Relaxed structures: Pnna GeAsSe(001) on P-421m BaS3(001)

2 cells of GeAsSe(001) on 2 of BaS3(001), with [100] along [110]; the film is strained by −4.6% and −4.7% in the plane and +4.7% along its normal. The learned potential PET-MAD placed the film on the substrate, for up to three pairs of terminations. DFT then relaxed up to 6 Å on each side of the interface, with the rest of the substrate held and the rest of the film rigid, and the same atoms of each slab alone.

The strained slab of Pnna GeAsSe(001) alone (32 As, 32 Ge and 32 Se atoms), relaxed in r2SCAN+rVV10:
96
Lattice="6.8689 6.8689 0 -6.8689 6.8689 0 0 0 35.84" pbc="T T F"
Se -0.068 0.312 6.896
Se 3.367 3.747 6.895
Se -3.5 6.331 6.898
Se -0.065 9.766 6.897
As -0.093 3.817 7.134
As -0.039 6.263 7.135
As 3.341 7.251 7.133
As 3.395 9.697 7.135
Ge -5.219 6.757 8.411
Ge -1.785 10.191 8.41
Ge 1.77 3.444 8.602
Ge -1.902 6.634 8.603
Ge 5.204 6.879 8.601
Ge 1.532 10.068 8.603
Ge -1.783 3.321 8.797
Ge 1.652 6.757 8.796
As -4.724 8.45 10.073
As -2.277 8.498 10.073
As -1.289 11.884 10.072
As 1.158 11.933 10.074
Se -1.355 1.603 10.311
Se -2.21 5.039 10.312
Se 2.08 5.038 10.31
Se 1.224 8.474 10.312
Se 0.362 3.338 13.112
Se -0.494 6.737 13.11
Se 3.796 6.772 13.112
Se 2.941 10.171 13.11
As -6.44 6.74 13.332
As -3.979 6.771 13.335
As -3.005 10.175 13.332
As -0.545 10.205 13.335
Ge -0.069 5.037 14.648
Ge 3.366 8.472 14.648
Ge 0.065 1.738 14.822
Ge -3.634 4.9 14.821
Ge 3.499 5.172 14.822
Ge -0.2 8.334 14.821
Ge -3.501 8.477 14.995
Ge -0.067 11.911 14.995
As -1.797 2.089 16.316
As -1.774 4.543 16.309
As 1.638 5.524 16.316
As 1.66 7.977 16.309
Se 1.67 2.062 16.529
Se 5.105 5.496 16.529
Se -1.806 8.019 16.528
Se 1.629 11.453 16.528
Se -0.051 0.346 19.32
Se 3.383 3.781 19.32
Se -3.522 6.304 19.317
Se -0.087 9.739 19.317
As -0.078 3.809 19.523
As -0.056 6.267 19.525
As 3.356 7.244 19.523
As 3.378 9.701 19.525
Ge -5.221 6.753 20.849
Ge -1.786 10.187 20.849
Ge 1.775 3.449 21.021
Ge -1.912 6.618 21.02
Ge 5.21 6.883 21.021
Ge 1.522 10.053 21.02
Ge -1.784 3.318 21.188
Ge 1.65 6.753 21.188
As -4.724 8.453 22.511
As -2.265 8.483 22.511
As -1.289 11.887 22.511
As 1.169 11.917 22.511
Se -1.36 1.617 22.726
Se -2.208 5.018 22.727
Se 2.075 5.052 22.726
Se 1.226 8.453 22.727
Se 0.369 3.338 25.535
Se -0.504 6.74 25.536
Se 3.803 6.772 25.535
Se 2.93 10.175 25.536
As -6.446 6.745 25.768
As -3.98 6.763 25.772
As -3.011 10.179 25.768
As -0.546 10.198 25.772
Ge -0.07 5.038 27.063
Ge 3.364 8.473 27.063
Ge 0.063 1.742 27.243
Ge -3.628 4.899 27.25
Ge 3.497 5.176 27.243
Ge -0.194 8.333 27.25
Ge -3.494 8.474 27.423
Ge -0.059 11.908 27.423
As -1.803 2.088 28.725
As -1.765 4.549 28.732
As 1.631 5.523 28.725
As 1.67 7.984 28.732
Se 1.667 2.026 28.95
Se 5.101 5.461 28.95
Se -1.797 8.05 28.959
Se 1.638 11.484 28.959
